Relaxed point defects in TlBa2IrNb2O9 (R-3m)

Each is one defect in a periodic cell, named by the atoms that it adds and removes. Nearby atoms may have rearranged, and its site needn't be the most stable one. Unless it was free, the lattice is the bulk crystal's, which may come from another functional.

Ir in place of one O atom (Ba8Ir5Nb8O35Tl4, charge -1), loosely relaxed in r2SCAN:
60
Lattice="-5.8383 -3.3707 7.4506 0 6.7414 7.4506 -5.8383 3.3707 -7.4506" pbc="T T T"
Tl -5.792 3.419 -7.19
O -4.281 2.481 -5.126
O -5.934 5.226 -5.061
O -7.343 2.463 -5.041
Ba -5.852 3.351 -2.649
Nb -2.871 1.646 -1.063
Nb -5.842 6.741 -1.091
Nb -8.75 1.687 -0.983
O -7.16 2.499 -0.101
O -4.287 2.541 -0.02
O -5.789 5.032 -0.043
O -7.265 7.574 0.048
O -10.056 2.453 0.137
Tl -5.83 -0.002 0.157
Tl -8.782 4.99 0.277
Nb -5.771 3.377 1.085
Ir -2.062 4.53 2.136
O -5.815 1.786 2.349
O -7.214 4.137 2.318
O -4.4 4.227 2.316
O -2.978 6.769 2.332
O -7.372 -0.929 2.355
O -4.288 -0.898 2.37
O -10.412 4.198 2.387
O -8.736 6.805 2.404
Ba -8.861 1.747 2.738
Ba -5.802 6.721 2.815
Ba -2.941 1.607 2.9
Ir -5.81 3.397 3.649
Ir -0.135 3.446 3.704
Ir -8.743 8.41 3.72
Ir -2.934 8.389 3.659
Ba -5.838 -0.002 4.767
Ba -8.748 5.085 4.801
O -8.752 -0.165 4.974
O -10.343 2.578 5.017
O -7.155 2.614 4.969
O -4.466 2.648 4.972
O -5.823 4.912 5.019
O -7.395 7.627 5
O -4.253 7.647 5.036
O -2.911 -0.174 5.063
O -1.389 2.601 5.112
Ba -2.908 5.056 5.091
Nb -5.776 3.356 6.389
Tl -8.75 1.702 6.968
O -7.137 -0.908 7.177
O -5.708 1.6 7.199
O -7.258 4.143 7.432
O -10.151 4.186 7.382
O -4.332 4.195 7.438
O -8.669 6.663 7.387
O -2.876 6.721 7.451
Nb -8.732 4.999 8.539
Nb -6.057 0.119 8.585
Nb -2.88 5.035 8.629
Ba -5.795 3.412 10.344
O -7.447 4.217 12.423
O -4.229 4.293 12.528
O -5.857 1.587 12.556

Ir in place of one O atom (Ba8Ir5Nb8O35Tl4, charge +2, atomic moments summing to 0.9 μB), loosely relaxed in r2SCAN:
60
Lattice="-5.8383 -3.3707 7.4506 0 6.7414 7.4506 -5.8383 3.3707 -7.4506" pbc="T T T"
O -4.313 2.353 -5.094
O -7.356 2.439 -4.999
Ir -8.727 1.664 -3.655
Ba -5.8 3.361 -2.722
Nb -5.793 6.708 -1.131
Nb -8.682 1.638 -1.028
Nb -2.921 1.655 -1.01
O -4.35 2.615 -0.084
O -5.852 5.036 -0.137
O -7.249 2.51 0.047
Tl -8.721 5.052 0.015
O -7.287 7.584 -0.001
Tl -5.82 -0.013 0.146
O -2.909 0.031 0.091
Tl -5.818 10.079 0.052
O -10.125 2.463 0.162
Nb -5.811 3.385 1.095
O -4.339 4.281 2.281
O -2.957 6.659 2.29
O -7.371 -0.987 2.352
O -5.755 1.816 2.352
O -0.168 1.898 2.402
O -7.127 4.231 2.353
Ir -2.241 4.666 2.401
O -4.236 -0.923 2.451
O -8.71 6.832 2.452
Ba -8.762 1.679 2.729
Ba -5.809 6.719 2.821
Ba -2.985 1.526 2.892
Ir -0.383 3.595 3.531
Ir -5.73 3.422 3.664
Ir -2.909 8.296 3.668
Ba -5.877 0.02 4.741
Ba -8.738 5.025 4.725
O -8.769 -0.208 4.896
O -10.452 2.649 4.87
O -7.122 2.632 4.909
O -1.434 2.691 4.991
O -2.909 -0.155 5.138
O -4.499 2.614 5.057
O -5.792 4.899 5.066
O -7.367 7.611 5.116
O -4.216 7.616 5.075
Ba -2.985 5.098 5.245
Nb -5.814 3.385 6.431
Tl -8.726 1.675 6.946
O -7.24 -0.804 7.331
O -5.83 1.612 7.315
O -10.199 4.225 7.307
O -7.348 4.148 7.375
O -4.397 4.19 7.536
O -8.725 6.71 7.517
Nb -5.792 -0.02 8.444
Nb -8.757 5.019 8.544
Nb -2.842 5.005 8.647
O -4.655 0.9 9.841
Ba -5.736 3.508 10.348
O -5.951 1.579 12.433
O -7.428 4.285 12.516
O -4.24 4.272 12.592

Ir in place of one O atom (Ba8Ir5Nb8O35Tl4, charge +4, atomic moments summing to 1 μB), loosely relaxed in r2SCAN:
60
Lattice="-5.8383 -3.3707 7.4506 0 6.7414 7.4506 -5.8383 3.3707 -7.4506" pbc="T T T"
O -7.353 2.409 -4.97
Ir -8.709 1.658 -3.617
Ba -5.776 3.372 -2.725
Nb -8.715 1.653 -1.065
Nb -5.784 6.701 -1.104
Nb -2.927 1.653 -1.005
O -4.401 2.615 -0.164
O -5.827 5 -0.175
O -7.265 7.564 0.034
Tl -5.839 10.076 -0.009
O -8.756 0.008 0.106
O -2.902 0.039 0.116
O -7.316 2.495 0.121
Tl -5.794 -0.031 0.16
O -10.14 2.469 0.203
Nb -5.87 3.314 1.036
O -7.357 -0.97 2.331
O -5.748 1.797 2.332
O -4.171 4.001 2.344
O -6.987 4.302 2.338
O -4.294 8.976 2.346
O -0.337 1.987 2.384
Ir -2.418 4.766 2.411
O -4.199 -0.947 2.474
O -8.683 6.846 2.488
Ba -8.745 1.664 2.721
Ba -2.978 1.433 2.913
Ba -5.852 6.754 2.883
Ir -0.498 3.663 3.565
Ir -5.652 3.401 3.657
Ir -2.852 8.253 3.664
Ba -5.893 0.027 4.742
Ba -8.741 5.002 4.721
O -8.807 -0.23 4.829
O -10.561 2.709 4.762
O -7.121 2.693 4.837
O -1.487 2.73 5.021
O -5.711 4.879 5.037
O -4.162 7.57 5.045
O -4.514 2.549 5.081
O -2.904 -0.137 5.17
O -7.353 7.608 5.177
Ba -2.979 5.099 5.33
Nb -5.818 3.393 6.427
Tl -8.727 1.671 6.883
O -7.299 -0.742 7.327
O -5.928 1.624 7.303
O -10.168 4.187 7.316
O -7.376 4.187 7.295
Tl -2.892 1.699 7.377
O -4.401 4.173 7.56
Nb -5.78 -0.023 8.421
Nb -8.724 5.1 8.49
Nb -2.828 4.991 8.649
O -4.801 0.991 9.828
O -8.438 3.297 9.815
Ba -5.653 3.549 10.37
O -5.998 1.605 12.471
O -7.391 4.321 12.539
O -4.255 4.265 12.618

Ir in place of one Ba atom (Ba7Ir5Nb8O36Tl4, charge +1), loosely relaxed in r2SCAN:
60
Lattice="-5.8383 -3.3707 7.4506 0 6.7414 7.4506 -5.8383 3.3707 -7.4506" pbc="T T T"
O -7.415 2.495 -5.135
O -4.192 2.587 -5.149
O -5.818 5.314 -5.078
Ir -3.034 1.836 -3.632
O -8.376 3.27 -2.258
O -4.6 1.623 -2.135
Ir -6.371 2.697 -1.906
Nb -5.869 6.544 -1.193
Nb -8.916 1.562 -1.061
Nb -2.886 1.697 -1.076
O -5.806 4.539 -0.647
O -7.205 2.386 -0.127
O -10.176 2.522 -0.03
Tl -8.705 4.977 0.147
O -7.226 7.386 0.146
O -4.464 7.402 0.13
Tl -5.837 -0.064 0.275
O -4.083 2.309 0.462
Nb -5.653 3.313 1.051
O -7.14 4.281 2.2
O -4.547 4.401 2.272
O -4.2 -0.822 2.368
O -6.105 1.854 2.351
O -10.323 4.209 2.37
O -1.329 4.246 2.372
O -7.432 -1.091 2.478
O -3.103 6.947 2.538
O -8.849 6.956 2.456
Ba -5.867 6.877 2.705
Ba -8.937 1.635 2.858
Ba -2.689 1.617 2.852
Ir -5.872 3.474 3.599
Ir -2.867 -1.582 3.728
Ba -5.865 0.083 4.615
Ba -8.706 5.066 4.602
Ba -2.931 5.09 4.625
O -4.543 2.611 4.941
O -7.184 2.706 4.963
O -10.188 2.829 5.016
O -1.498 2.835 5.002
O -5.759 4.982 5.005
O -7.282 7.725 4.963
O -8.515 -0.018 5.152
Nb -5.797 3.402 6.307
Tl -8.744 1.665 7.155
O -2.916 6.544 7.165
O -5.827 1.658 7.316
O -8.733 6.628 7.329
Tl -0.04 6.623 7.345
O -7.235 -0.896 7.458
O -7.305 4.156 7.458
O -4.385 4.151 7.471
Nb -5.889 0.062 8.507
Nb -8.84 4.906 8.516
Nb -2.862 5.032 8.452
Ba -5.83 3.417 10.165
Ir -5.822 0.118 11.186
O -7.447 4.313 12.465
O -4.297 4.303 12.454
O -5.834 1.584 12.63

Ir in place of one Nb atom (Ba8Ir5Nb7O36Tl4, charge -2), loosely relaxed in r2SCAN:
60
Lattice="-5.8383 -3.3707 7.4506 0 6.7414 7.4506 -5.8383 3.3707 -7.4506" pbc="T T T"
O -7.382 2.481 -5.091
O -4.301 2.475 -5.086
O -5.844 5.148 -5.088
Ba -5.834 3.374 -2.747
Nb -8.676 1.733 -1.065
Nb -2.988 1.731 -1.057
Nb -5.833 6.659 -1.057
O -7.3 2.527 -0.046
O -4.359 2.526 -0.025
O -5.829 5.076 -0.023
Tl -5.833 0.064 0.276
Tl -8.701 5.031 0.272
Tl -2.967 5.029 0.27
Ir -5.829 3.377 1.077
O -7.387 -0.859 2.359
O -4.312 -0.894 2.353
O -5.833 1.833 2.442
O -10.278 4.146 2.358
O -7.167 4.145 2.443
O -1.396 4.155 2.356
O -8.768 6.825 2.352
O -2.936 6.825 2.355
O -4.505 4.141 2.456
Ba -8.693 1.722 2.765
Ba -2.982 1.722 2.764
Ba -5.838 6.669 2.763
Ir -5.846 3.368 3.802
Ba -5.835 -0.015 4.811
Ba -8.767 5.066 4.809
Ba -2.912 5.062 4.806
O -8.773 -0.135 4.992
O -2.914 -0.135 4.991
O -10.342 2.584 4.992
O -1.344 2.598 5.005
O -4.26 7.649 5.005
O -7.413 7.658 4.991
O -4.454 2.531 5.094
O -7.246 2.559 5.113
O -5.869 4.991 5.095
Nb -5.834 3.374 6.338
O -7.268 -0.835 7.383
O -4.395 -0.841 7.393
O -10.196 4.237 7.383
O -4.348 4.23 7.416
O -1.459 4.22 7.414
O -8.765 6.729 7.396
O -2.914 6.74 7.414
O -5.833 1.695 7.486
O -7.289 4.216 7.484
Nb -5.832 -0.016 8.535
Nb -8.768 5.07 8.537
Nb -2.895 5.071 8.528
Ba -5.842 3.369 10.174
Ir -5.843 0.006 11.123
Ir -8.753 5.049 11.123
Ir -2.935 5.047 11.119
O -5.843 1.547 12.469
O -7.42 4.279 12.468
O -4.26 4.281 12.475
Tl -5.824 3.379 14.668

Ir in place of one Nb atom (Ba8Ir5Nb7O36Tl4, charge -1, atomic moments summing to 0.9 μB), loosely relaxed in r2SCAN:
60
Lattice="-5.8383 -3.3707 7.4506 0 6.7414 7.4506 -5.8383 3.3707 -7.4506" pbc="T T T"
O -7.382 2.481 -5.083
O -4.296 2.478 -5.086
O -5.839 5.152 -5.093
Ba -5.835 3.376 -2.691
Nb -8.683 1.728 -1.058
Nb -2.984 1.725 -1.055
Nb -5.836 6.666 -1.057
O -7.281 2.538 -0.052
O -4.367 2.531 -0.026
O -5.83 5.076 -0.025
Tl -2.949 5.043 0.232
Tl -5.833 0.044 0.273
Tl -8.721 5.044 0.252
Ir -5.831 3.375 1.073
O -1.398 4.157 2.347
O -2.94 6.823 2.35
O -7.382 -0.881 2.357
O -4.313 -0.904 2.353
O -5.812 1.843 2.436
O -10.286 4.156 2.352
O -7.119 4.158 2.439
O -8.768 6.824 2.351
O -4.566 4.122 2.456
Ba -8.742 1.687 2.779
Ba -2.936 1.678 2.776
Ba -5.846 6.734 2.778
Ir -5.85 3.362 3.798
Ba -5.833 -0.052 4.821
Ba -8.794 5.085 4.826
Ba -2.888 5.076 4.825
O -8.767 -0.141 4.995
O -2.918 -0.142 4.997
O -10.346 2.589 4.992
O -1.339 2.596 5.009
O -7.42 7.659 4.999
O -4.261 7.656 5.014
O -4.462 2.549 5.056
O -7.23 2.572 5.058
O -5.862 4.981 5.071
Nb -5.827 3.386 6.363
O -7.273 -0.832 7.384
O -4.386 -0.836 7.398
O -5.834 1.694 7.448
O -10.194 4.236 7.382
O -4.347 4.228 7.399
O -1.459 4.223 7.417
O -8.756 6.735 7.406
O -2.914 6.74 7.422
O -7.29 4.211 7.455
Nb -5.836 -0.019 8.538
Nb -8.776 5.068 8.542
Nb -2.889 5.071 8.541
Ba -5.844 3.363 10.188
Ir -5.845 0.01 11.121
Ir -8.753 5.044 11.125
Ir -2.937 5.043 11.123
O -5.847 1.545 12.471
O -7.427 4.275 12.476
O -4.254 4.28 12.484
Tl -5.828 3.377 14.688

Ir in place of one Tl atom (Ba8Ir5Nb8O36Tl3, charge +2), loosely relaxed in r2SCAN:
60
Lattice="-5.8383 -3.3707 7.4506 0 6.7414 7.4506 -5.8383 3.3707 -7.4506" pbc="T T T"
O -7.375 2.652 -5.234
O -4.536 2.412 -5.052
O -5.792 5.121 -4.987
Ba -5.87 3.428 -2.612
Nb -8.804 1.695 -1.063
Nb -2.892 1.697 -1.066
Nb -5.794 6.808 -0.984
O -7.274 2.606 -0.079
O -4.377 2.576 -0.077
O -8.698 0.088 0.071
O -5.812 5.193 0.137
Tl -2.921 5.043 0.196
Tl -8.73 5.065 0.208
Ir -5.83 8.719 1.006
Nb -5.838 3.315 1.078
O -8.653 6.904 2.273
O -3.004 6.89 2.293
O -7.431 -0.824 2.438
O -4.271 -0.794 2.445
O -5.833 1.79 2.356
O -10.306 4.134 2.374
O -7.192 4.057 2.43
O -4.481 4.068 2.428
O -1.377 4.104 2.378
Ba -8.733 1.722 2.806
Ba -2.904 1.704 2.817
Ba -5.865 6.449 3.02
Ir -3.074 8.459 3.622
Ir -11.672 3.383 3.735
Ir -8.635 8.446 3.654
Ir -5.835 3.29 3.76
Ba -5.828 -0.078 4.749
Ba -8.817 5.05 4.775
Ba -2.861 5.042 4.78
O -8.844 -0.154 4.979
O -2.858 -0.154 5.015
O -7.396 7.627 5.04
O -4.303 7.647 4.997
O -7.215 2.515 5.102
O -4.438 2.508 5.081
O -10.334 2.681 5.104
O -1.302 2.667 5.133
O -5.848 4.833 5.13
Nb -5.801 3.179 6.349
Tl -5.845 6.763 7.088
O -10.101 4.516 7.293
O -3.01 6.736 7.312
O -7.286 -0.899 7.405
O -4.391 -0.839 7.403
O -1.444 4.514 7.414
O -5.851 1.604 7.489
O -7.215 4.192 7.515
O -4.421 4.172 7.492
Nb -8.536 5.083 8.485
Nb -3.139 5.142 8.543
Nb -5.831 -0.128 8.598
Ba -5.835 3.282 10.216
O -7.527 4.347 12.286
O -5.871 1.574 12.447
O -4.165 4.3 12.388

Ir in place of one Tl atom (Ba8Ir5Nb8O36Tl3, charge +1, atomic moments summing to 0.9 μB), loosely relaxed in r2SCAN:
60
Lattice="-5.8383 -3.3707 7.4506 0 6.7414 7.4506 -5.8383 3.3707 -7.4506" pbc="T T T"
O -7.36 2.633 -5.232
O -4.46 2.474 -5.143
O -5.805 5.108 -5.013
Ba -5.845 3.427 -2.628
Nb -8.801 1.698 -1.07
Nb -2.886 1.692 -1.073
Nb -5.812 6.825 -0.986
O -7.277 2.61 -0.076
O -4.389 2.584 -0.074
O -8.682 0.086 0.043
O -1.458 2.484 -0.031
O -5.822 5.186 0.136
Tl -8.738 5.064 0.216
Tl -2.927 5.054 0.197
Ir -5.849 8.675 0.984
Nb -5.836 3.327 1.074
O -8.643 6.887 2.278
O -3.004 6.872 2.29
O -7.406 -0.831 2.434
O -4.267 -0.8 2.449
O -5.836 1.795 2.364
O -10.296 4.131 2.361
O -7.194 4.061 2.435
O -4.479 4.068 2.433
O -1.378 4.119 2.37
Ba -8.749 1.698 2.805
Ba -2.904 1.705 2.808
Ba -5.837 6.461 3.027
Ir -3.043 8.441 3.637
Ir -11.67 3.375 3.724
Ir -8.634 8.443 3.651
Ir -5.837 3.294 3.765
Ba -5.835 -0.075 4.75
Ba -8.824 5.043 4.787
Ba -2.842 5.046 4.802
O -8.832 -0.155 4.993
O -2.851 -0.149 5.007
O -7.388 7.632 5.038
O -4.297 7.639 5.014
O -7.222 2.517 5.099
O -4.447 2.516 5.092
O -10.34 2.671 5.102
O -1.309 2.665 5.121
O -5.847 4.841 5.133
Nb -5.822 3.196 6.361
Tl -5.845 6.763 7.114
O -10.102 4.502 7.285
O -1.51 4.502 7.346
O -4.39 -0.835 7.392
O -3.035 6.757 7.36
O -5.855 1.611 7.485
O -7.238 4.195 7.508
O -4.442 4.177 7.516
Nb -8.565 5.099 8.516
Nb -3.12 5.129 8.547
Nb -5.835 -0.128 8.603
Ba -5.849 3.286 10.214
O -7.5 4.325 12.347
O -4.169 4.304 12.388
O -5.849 1.572 12.451

Nb in place of one O atom (Ba8Ir4Nb9O35Tl4, charge +1), loosely relaxed in r2SCAN:
60
Lattice="-5.8383 -3.3707 7.4506 0 6.7414 7.4506 -5.8383 3.3707 -7.4506" pbc="T T T"
O -7.313 2.403 -5.002
O -5.925 5.258 -4.953
Ba -5.799 3.322 -2.743
Nb -5.785 6.719 -1.206
Nb -8.732 1.601 -1.039
Nb -2.998 1.717 -0.943
O -4.586 2.617 -0.253
O -5.892 5.053 -0.067
O -10.17 2.539 -0.012
O -4.37 7.566 0.02
O -2.928 0.056 0.136
Tl -5.825 -0.034 0.218
O -7.399 2.469 0.169
O -1.949 2.804 0.576
Nb -5.92 3.384 1.048
Nb -2.364 4.688 1.964
O -4.214 4.034 2.238
O -5.747 1.786 2.323
O -7.361 -0.944 2.404
O -7.155 4.23 2.397
O -8.663 6.826 2.44
O -4.206 -0.947 2.473
O -2.609 6.566 2.497
O -4.205 8.977 2.492
Ba -8.78 1.671 2.678
Ba -5.821 6.73 2.75
Ba -2.916 1.447 2.897
Ir -0.464 3.646 3.536
Ir -5.714 3.391 3.628
Ir -8.669 8.382 3.792
Ba -5.796 0.075 4.647
Ba -8.624 5.059 4.693
O -8.762 -0.138 4.948
O -7.138 2.654 4.877
O -4.453 2.588 5.006
O -10.288 2.693 5.002
O -1.454 2.668 5.046
O -5.783 4.879 5.024
O -2.84 -0.165 5.116
O -7.3 7.626 5.123
O -4.156 7.581 5.141
Ba -2.997 5.092 5.206
O -7.263 -2.215 5.35
Nb -5.784 3.327 6.417
Tl -8.766 1.775 6.632
O -5.958 1.552 7.192
Tl -2.914 1.649 7.262
O -7.297 4.139 7.411
O -4.382 4.154 7.528
O -1.444 4.259 7.458
O -8.761 6.663 7.513
Nb -5.871 -0.122 8.453
Nb -8.724 4.997 8.526
Nb -2.816 5.003 8.596
O -4.799 0.955 9.747
Ba -5.625 3.517 10.344
Ir -8.613 4.953 11.257
O -6.033 1.65 12.47
O -4.218 4.209 12.549
Tl -5.828 3.327 14.764

Nb in place of one O atom (Ba8Ir4Nb9O35Tl4, charge +3), loosely relaxed in r2SCAN:
60
Lattice="-5.8383 -3.3707 7.4506 0 6.7414 7.4506 -5.8383 3.3707 -7.4506" pbc="T T T"
O -7.322 2.392 -4.99
O -5.971 5.32 -5.016
Ba -5.782 3.346 -2.754
Nb -8.738 1.615 -1.067
Nb -5.758 6.692 -1.141
Nb -2.99 1.734 -0.922
O -4.599 2.653 -0.278
O -5.93 5.048 -0.12
O -4.374 7.568 0.006
O -8.77 -0.037 0.137
Tl -5.81 -0.039 0.13
O -2.939 0.076 0.161
O -7.464 2.46 0.233
O -1.948 2.817 0.592
Nb -5.945 3.318 1.049
Nb -2.35 4.657 2.073
O -4.216 3.997 2.216
O -5.727 1.78 2.311
O -7.33 -1.013 2.385
O -7.082 4.292 2.366
O -8.67 6.829 2.443
O -4.184 -0.968 2.499
O -2.625 6.551 2.53
O -4.195 8.951 2.479
Ba -8.805 1.678 2.724
Ba -5.805 6.725 2.785
Ba -2.929 1.412 2.878
Ir -0.532 3.662 3.485
Ir -5.691 3.4 3.62
Ir -8.655 8.358 3.813
Ba -5.8 0.08 4.646
Ba -8.645 5.032 4.687
O -7.128 2.669 4.867
O -8.738 -0.14 4.959
O -4.451 2.598 5.012
O -10.294 2.674 5.022
O -1.393 2.676 5.005
O -5.756 4.884 5.007
O -2.789 -0.174 5.137
O -7.303 7.602 5.173
O -4.142 7.607 5.161
Ba -2.988 5.133 5.264
O -7.282 -2.234 5.361
Nb -5.783 3.364 6.397
Tl -8.745 1.785 6.684
O -5.922 1.577 7.155
O -4.458 -0.86 7.311
Tl -2.904 1.678 7.256
O -7.337 4.156 7.366
O -4.392 4.178 7.529
O -1.449 4.251 7.451
Nb -5.858 -0.049 8.379
Nb -8.7 5.059 8.533
Nb -2.814 4.994 8.607
O -4.824 0.94 9.741
Ba -5.624 3.526 10.346
Ir -8.606 4.94 11.266
O -6.036 1.584 12.448
O -4.184 4.132 12.566
Tl -5.85 3.315 14.794

Nb in place of one O atom (Ba8Ir4Nb9O35Tl4, charge +5), loosely relaxed in r2SCAN:
60
Lattice="-5.8383 -3.3707 7.4506 0 6.7414 7.4506 -5.8383 3.3707 -7.4506" pbc="T T T"
O -7.302 2.369 -5.05
Ba -5.733 3.325 -2.86
O -8.483 3.209 -2.369
Nb -8.684 1.664 -1.16
Nb -5.812 6.733 -1.171
Nb -2.933 1.696 -0.996
O -4.495 2.695 -0.199
O -5.901 5.097 -0.046
O -2.919 0.078 0.13
O -8.825 0.158 0.246
O -7.437 2.537 0.236
O -1.859 2.921 0.515
Nb -5.905 3.312 0.99
Nb -2.252 4.681 1.873
O -0.097 1.947 2.298
O -5.66 1.864 2.359
O -8.622 6.824 2.411
O -4.131 -0.986 2.506
O -3.983 4.025 2.51
O -6.837 4.232 2.487
O -4.168 8.821 2.471
O -2.539 6.449 2.591
Ba -8.71 1.698 2.736
Ba -5.785 6.693 2.721
Ba -2.883 1.419 2.819
Ir -0.463 3.625 3.45
Ir -5.597 3.312 3.812
Ir -8.584 8.332 3.784
Ba -5.808 -0.022 4.515
Ba -8.671 4.998 4.619
O -8.738 -0.181 4.901
O -10.407 2.639 4.921
O -7.136 2.594 4.925
O -1.451 2.719 4.951
O -9.928 7.443 5.1
O -5.755 4.853 5.189
Ba -2.982 5.078 5.173
O -7.253 7.568 5.188
O -4.153 7.594 5.184
O -7.213 -2.244 5.351
O -4.59 2.306 5.362
Nb -5.863 3.376 6.459
Tl -8.928 1.77 6.569
O -4.52 -0.742 7.055
Tl -2.879 1.716 7.269
O -7.503 4.22 7.277
O -1.502 4.243 7.366
O -10.267 4.288 7.358
Tl -5.783 6.717 7.475
O -4.448 4.166 7.583
O -6.409 1.826 7.988
Nb -5.722 -0.081 8.33
Nb -8.739 5.183 8.433
Nb -2.828 4.998 8.565
O -4.675 0.794 9.749
O -7.361 5.641 9.802
Ba -5.579 3.462 10.286
Ir -8.584 4.857 11.259
O -6.033 1.58 12.391
Tl -5.85 3.328 14.743

Nb in place of one O atom (Ba8Ir4Nb9O35Tl4, charge +7), loosely relaxed in r2SCAN:
60
Lattice="-5.8383 -3.3707 7.4506 0 6.7414 7.4506 -5.8383 3.3707 -7.4506" pbc="T T T"
Tl -5.834 3.358 -6.241
O -4.314 2.273 -4.965
O -5.743 5.121 -4.867
O -7.434 2.353 -4.83
Ba -5.623 3.443 -2.634
Nb -8.59 2.088 -1.072
Nb -2.92 1.718 -0.95
Nb -5.816 6.756 -0.951
O -7.027 2.862 -0.339
O -4.255 2.704 -0.058
Tl -5.88 -0.019 0.05
O -2.883 0.181 0.252
O -9.924 2.147 0.296
Tl -8.703 5.128 0.312
O -5.707 5.422 0.328
Nb -5.736 3.448 1.157
O -7.623 -0.824 2.119
O -1.311 3.944 2.232
O -5.833 1.808 2.254
O -10.282 4.093 2.33
O -7.192 4.097 2.346
O -3.06 6.69 2.288
O -4.211 -0.971 2.385
O -4.405 4.104 2.426
O -8.701 6.883 2.368
Ba -2.918 1.638 2.828
Ba -8.709 1.696 2.833
Ba -5.882 6.691 3.015
Ir -5.826 3.312 3.695
Ir -11.641 3.403 3.711
Ir -8.866 8.319 3.825
Ba -5.93 0.057 4.564
Ba -8.656 4.911 4.645
Ba -2.977 4.912 4.649
O -8.655 -0.278 4.977
O -3.221 -0.087 5.007
O -4.469 2.545 5.021
O -7.148 2.542 5.07
O -5.801 4.849 5.055
O -4.038 7.536 5.134
O -10.33 2.749 5.168
O -1.236 2.679 5.187
O -7.74 7.398 5.369
Nb -5.764 3.297 6.321
O -10.205 4.89 7.086
O -6.944 -1.06 7.172
O -1.329 4.763 7.151
Tl -8.631 1.637 7.335
O -5.702 1.587 7.427
O -7.27 4.156 7.441
O -4.293 4.242 7.425
Nb -5.748 -0.064 8.482
Nb -8.784 4.755 8.512
Nb -2.9 5.077 8.495
Ba -5.752 3.31 9.811
Ir -8.69 4.922 11.107
O -5.823 1.762 12.21
O -7.289 4.072 12.425
O -4.496 4.215 12.579
Nb -5.875 3.225 13.363

Nb in place of one O atom (Ba8Ir4Nb9O35Tl4, charge -1), loosely relaxed in r2SCAN:
60
Lattice="-5.8383 -3.3707 7.4506 0 6.7414 7.4506 -5.8383 3.3707 -7.4506" pbc="T T T"
Tl -5.863 3.42 -7.212
O -4.342 2.362 -5.176
O -5.84 5.124 -5.051
O -7.424 2.479 -4.872
Ir -5.948 6.604 -3.605
Ba -5.756 3.278 -2.796
O -4.556 5.728 -2.346
O -7.206 5.738 -2.189
Nb -2.934 1.615 -1.155
Nb -5.835 6.694 -1.021
Nb -8.561 2.387 -0.876
O -6.726 2.619 -0.225
O -2.623 0.04 0.15
Tl -5.735 0.058 0.173
O -10.098 2.87 0.246
O -7.094 7.616 0.235
O -4.035 2.598 0.258
O -5.709 5.174 0.343
Tl -8.671 5.185 0.358
O -8.354 0.268 0.585
Nb -5.614 3.388 1.185
O -2.989 6.835 2.262
O -4.375 -1.026 2.354
O -7.233 3.884 2.367
O -8.685 6.768 2.412
O -5.736 1.712 2.459
O -1.439 4.052 2.511
O -10.465 4.139 2.579
O -4.433 4.151 2.638
Ba -8.869 1.515 2.78
Ba -2.919 1.657 2.811
Ba -5.829 6.696 2.819
Ir -5.863 3.26 3.806
Ba -8.747 4.459 4.463
Ba -5.931 -0.075 4.746
Ba -2.948 5.035 4.778
O -3.19 -0.085 4.893
O -8.768 -0.192 5.022
O -7.39 7.703 5.011
O -4.455 2.603 5.127
O -0.259 4.841 5.117
O -5.988 4.874 5.092
O -7.128 2.448 5.235
O -4.394 7.529 5.452
Nb -9.081 6.932 6.08
Nb -5.743 3.396 6.461
O -10.037 4.187 7.151
O -7.083 -0.796 7.282
O -4.143 4.272 7.313
Tl -8.705 1.691 7.476
O -5.783 1.838 7.681
O -7.021 4.357 7.714
Nb -8.745 5.064 8.389
Nb -5.904 0.027 8.564
Nb -2.855 5.068 8.624
Ba -5.993 3.229 10.193
Ir -8.724 5.037 11.007
Ir -3.049 4.964 11.185
O -4.645 4.142 12.211
O -7.462 4.22 12.437

Nb in place of one O atom (Ba8Ir4Nb9O35Tl4, charge +2, atomic moments summing to 0.9 μB), loosely relaxed in r2SCAN:
60
Lattice="-5.8383 -3.3707 7.4506 0 6.7414 7.4506 -5.8383 3.3707 -7.4506" pbc="T T T"
O -7.312 2.407 -5.011
O -5.921 5.26 -4.987
O -4.188 2.242 -4.934
Ba -5.8 3.338 -2.753
Nb -5.808 6.707 -1.153
Nb -8.733 1.619 -1.044
Nb -2.997 1.7 -0.945
O -4.586 2.648 -0.271
O -5.92 5.051 -0.101
O -4.401 7.564 0.032
O -8.773 -0.033 0.123
Tl -5.831 -0.04 0.137
O -2.939 0.067 0.147
O -7.445 2.483 0.241
O -1.96 2.838 0.577
Nb -5.912 3.341 1.065
Nb -2.327 4.683 1.929
O -5.709 1.774 2.313
O -4.207 4.043 2.254
O -7.355 -0.986 2.4
O -7.067 4.299 2.383
O -8.67 6.821 2.437
O -4.197 -0.952 2.495
O -2.593 6.575 2.478
Ba -8.774 1.635 2.699
Ba -5.795 6.737 2.776
Ba -2.915 1.456 2.893
Ir -0.44 3.626 3.527
Ir -5.691 3.385 3.633
Ir -8.643 8.37 3.798
Ba -5.78 0.066 4.68
Ba -8.624 5.047 4.683
O -7.129 2.651 4.863
O -8.753 -0.149 4.954
O -4.477 2.562 5.041
O -10.345 2.704 4.981
O -1.438 2.68 5.045
O -5.763 4.871 5.014
O -2.768 -0.164 5.113
O -7.296 7.606 5.143
Ba -2.988 5.069 5.203
O -4.15 7.576 5.158
O -7.255 -2.223 5.373
Nb -5.804 3.344 6.429
Tl -8.797 1.775 6.581
O -4.442 -0.833 7.296
O -6.009 1.6 7.257
Tl -2.922 1.663 7.278
O -7.355 4.178 7.344
O -1.468 4.26 7.448
O -4.404 4.18 7.534
Nb -5.854 -0.113 8.435
Nb -8.722 5.035 8.523
Nb -2.833 5.003 8.619
O -4.789 0.941 9.718
Ba -5.62 3.507 10.371
Ir -8.603 4.934 11.268
O -6.031 1.615 12.473
O -4.166 4.149 12.558
Tl -5.837 3.317 14.786
